Relaxed surfaces of MgAlB4 (Cmmm)

Miller indices refer to the conventional cell with roughly a = 7.2 Å, b = 9.2 Å, c = 3.3 Å. A slab's termination, or an adsorbate's site, needn't be the most stable one. Unless it was free, the lattice is the bulk crystal's, which may come from another functional.

A (001) slab (8 Al, 32 B and 8 Mg atoms), relaxed in r2SCAN:
48
Lattice="5.858 0 0 -1.3806 5.693 0 0 0 27.7265" pbc="T T F"
Al 0.703 0.881 7.122
Mg 0.783 3.967 7.475
B 2.166 0.354 8.825
B 1.726 2.14 8.788
B -0.193 2.157 8.821
B 2.774 3.537 8.805
B 2.32 5.297 8.837
B 5.179 0.516 8.888
B 4.626 3.505 8.857
B -0.715 5.146 8.895
Mg 3.669 1.719 10.323
Al 0.82 1.041 10.499
Mg 0.803 3.973 10.536
Al 3.656 4.658 10.479
B 2.158 0.358 12.198
B 5.171 0.541 12.189
B -0.159 2.183 12.199
B 1.704 2.167 12.19
B 2.778 3.52 12.184
B 4.636 3.506 12.169
B -0.7 5.159 12.207
B 2.315 5.342 12.18
Mg 3.674 1.716 13.839
Al 0.817 1.038 13.87
Mg 0.804 3.977 13.887
Al 3.661 4.655 13.856
B 2.162 0.351 15.547
B 5.178 0.534 15.52
B 1.699 2.173 15.542
B 2.773 3.526 15.536
B 4.636 3.51 15.527
B -0.694 5.152 15.538
B 2.32 5.335 15.528
B -0.159 2.187 15.558
Al 0.822 1.035 17.247
Mg 3.674 1.72 17.19
Al 3.658 4.652 17.227
Mg 0.808 3.974 17.403
B 5.193 0.547 18.832
B -0.701 5.177 18.839
B 2.157 0.396 18.889
B -0.149 2.188 18.869
B 1.704 2.156 18.921
B 4.671 3.536 18.905
B 2.752 3.553 18.939
B 2.312 5.339 18.901
Mg 3.695 1.726 20.251
Al 3.774 4.812 20.604

A (001) slab (8 Al, 32 B and 8 Mg atoms), relaxed in r2SCAN with the first 24 atoms held:
48
Lattice="5.858 0 0 -1.3806 5.693 0 0 0 26.0507" pbc="T T F"
B 2.162 0.358 10.512
B 5.172 0.54 10.512
B -0.162 2.185 10.512
B 1.704 2.167 10.512
B 2.773 3.526 10.512
B 4.639 3.508 10.512
B -0.694 5.153 10.512
B 2.316 5.335 10.512
Al 0.818 1.041 12.187
Mg 3.673 1.719 12.187
Mg 0.805 3.974 12.187
Al 3.659 4.652 12.187
B 2.162 0.358 13.863
B 5.172 0.54 13.863
B -0.162 2.185 13.863
B 1.704 2.167 13.863
B 2.773 3.526 13.863
B 4.639 3.508 13.863
B -0.694 5.153 13.863
B 2.316 5.335 13.863
Al 0.818 1.041 15.539
Mg 3.673 1.719 15.539
Mg 0.805 3.974 15.539
Al 3.659 4.652 15.539
B 2.156 0.343 7.221
B -0.175 2.176 7.221
B 1.706 2.169 7.178
B 2.771 3.524 7.178
B 4.652 3.517 7.221
B 2.322 5.35 7.221
B 5.179 0.534 7.299
B -0.702 5.159 7.299
Mg 3.66 1.729 8.669
Mg 0.818 3.964 8.669
Al 0.821 1.044 8.82
Al 3.656 4.649 8.82
B 5.184 0.53 17.241
B 1.701 2.162 17.231
B 2.777 3.531 17.231
B -0.707 5.163 17.241
B 2.153 0.362 17.261
B -0.156 2.177 17.261
B 4.633 3.516 17.261
B 2.325 5.331 17.261
Mg 3.66 1.729 18.736
Mg 0.817 3.964 18.736
Al 0.824 1.048 18.999
Al 3.653 4.645 18.999

A (221) slab (10 Al, 40 B and 10 Mg atoms), relaxed in r2SCAN:
60
Lattice="5.858 0 0 1.3806 8.7945 0 0 0 24.0341" pbc="T T F"
B 1.378 0.867 7.389
B 2.923 0.9 7.374
Al 2.187 3.045 7.392
B 2.125 5.359 7.351
Mg 3.618 7.243 7.43
Al 6.466 6.852 7.546
B 5.086 5.176 7.651
Mg 5.065 2.594 7.997
B 0.736 4.591 8.007
B 3.559 4.69 7.991
B 0.077 0.149 8.111
B 4.183 0.091 8.139
B 1.246 3.516 9.353
B 3.039 3.507 9.382
B 2.054 7.88 9.409
Al 2.17 5.586 9.54
B 5.082 7.724 9.556
Mg 2.198 1.098 9.702
Al 5.035 0.646 10.125
Mg 5.055 5.147 10.122
B 3.538 7.308 10.101
B 6.549 7.172 10.226
B 6.002 2.681 10.345
B 4.144 2.654 10.387
B 1.211 6.109 11.499
B 3.091 6.118 11.487
B 0.677 1.631 11.603
B 3.703 1.49 11.747
Al 2.197 8.127 11.715
Mg 2.181 3.685 11.794
Mg 5.058 7.664 12.24
B 2.155 1.064 12.287
Al 5.041 3.222 12.319
B 5.181 0.924 12.431
B 4.148 5.231 12.547
B 6.028 5.24 12.535
B 3.095 8.695 13.647
B 7.095 8.668 13.689
B 0.69 4.177 13.808
Al 0.823 1.908 13.909
B 3.701 4.041 13.933
Mg 2.184 6.202 13.912
Mg 3.66 1.456 14.332
B 2.156 3.625 14.478
Al 5.069 5.763 14.494
B 5.185 3.469 14.625
B 4.2 7.842 14.652
B 5.992 7.833 14.681
B 5.781 2.405 15.923
B 1.675 2.464 15.896
B 3.68 6.659 16.043
B 6.502 6.758 16.027
Mg 2.174 8.755 16.038
B 2.153 6.174 16.384
Al 0.773 4.498 16.488
B 4.48 1.688 16.645
Mg 3.62 4.106 16.604
Al 5.052 8.305 16.642
B 2.935 1.654 16.66
B 5.113 5.99 16.683

A (021) slab (8 Al, 32 B and 8 Mg atoms), relaxed in r2SCAN with the first 18 atoms held:
48
Lattice="6.7491 0 0 -2.8628 6.1118 0 0 0 24.9267" pbc="T T F"
Mg -0.966 4.906 10.433
B 6.513 0.15 10.665
B 1.044 1.253 11.021
B 3.194 4.635 11.021
Al -0.954 2.176 11.506
Al 1.511 6.053 11.506
B 2.376 0.864 11.991
B 4.112 3.594 11.991
B 3.657 1.966 12.347
Mg 1.523 3.323 12.58
B -1.017 3.914 12.861
B -0.09 5.373 12.861
Mg -2.63 5.964 13.142
B 4.848 1.209 13.375
B -0.62 2.311 13.731
B 1.53 5.693 13.731
Al 2.71 1 14.216
Al 4.131 3.234 14.216
Mg 4.768 1.26 7.411
B 2.532 1.753 7.714
B 3.373 3.075 7.714
Mg 0.805 3.779 7.846
B -1.402 5.183 8.018
B 2.721 0.111 8.18
B 4.939 3.601 8.18
Al 0.741 1.053 8.695
Al 3.247 4.994 8.695
B -0.902 2.531 9.234
B 1.212 5.855 9.234
B 5.329 0.903 9.654
Mg 3.174 2.273 9.989
B 0.677 2.837 10.154
B 1.604 4.296 10.154
B 0.725 1.934 14.717
B 2.443 4.635 14.717
B 2.07 2.975 15.071
Mg -0.119 4.367 15.102
B 1.032 0.354 15.568
B 4.003 5.027 15.568
Mg 5.305 0.918 15.74
B 3.309 2.187 16.168
B 2.668 0.501 16.495
B 4.564 3.484 16.495
Al 1.164 2.016 16.93
Al 2.554 4.203 16.93
B -0.716 3.677 17.302
B 0.252 5.201 17.302
B 0.783 3.794 17.881

A (131) slab (10 Al, 40 B and 10 Mg atoms), relaxed in r2SCAN:
60
Lattice="6.7491 0 0 -2.2218 7.6651 0 0 0 24.0078" pbc="T T F"
B 4.936 0.741 7.346
B 0.459 4.435 7.289
Mg 0.591 6.818 7.326
B 3.644 1.562 7.432
Al 5.602 2.817 7.371
B 4.683 6.265 7.643
Mg 2.881 4.492 7.684
Al 0.343 0.69 7.938
B -1.168 4.9 7.918
B 0.952 2.972 8.073
B 3.178 6.906 8.055
B 2.232 1.814 8.179
B -0.201 2.616 9.403
B 5.235 3.696 9.389
B 2.166 6.308 9.353
Al 0.458 4.805 9.458
B 1.862 0.631 9.6
Mg 4.433 1.268 9.704
Mg 4.754 6.253 10.097
B 0.558 6.929 10.073
Al 1.909 2.732 10.233
B 0.263 1.198 10.26
B 2.626 4.907 10.275
B 3.897 3.731 10.398
B 6.078 0.576 11.548
B 1.444 4.585 11.523
B 0.154 5.735 11.477
Al 2.157 6.76 11.587
B 3.498 2.567 11.757
Mg -0.693 3.225 11.806
Mg 1.892 0.544 12.201
B 4.449 1.202 12.251
Al 3.569 4.675 12.421
B 1.87 3.193 12.459
B -1.177 5.699 12.531
B 4.281 6.85 12.485
B 4.05 0.038 13.61
B 0.935 2.571 13.748
B 3.099 6.528 13.733
Al 6.038 1.038 13.775
B 5.168 4.505 13.934
Mg 0.972 5.181 13.911
Mg 3.514 2.501 14.303
B -0.664 3.138 14.408
Al -1.481 6.629 14.55
B 2.713 0.073 14.619
B 1.399 1.153 14.605
B 3.559 5.126 14.655
B 5.715 1.955 15.829
B 0.246 0.797 15.934
B 2.548 4.528 15.952
Al 0.856 3.079 16.07
B 0.144 6.534 16.09
Mg 2.844 6.942 16.324
B 1.043 5.169 16.365
Al 2.345 0.952 16.637
B 4.304 2.207 16.576
B 3.012 3.028 16.662
Mg 5.134 4.616 16.682
B -1.482 6.999 16.718
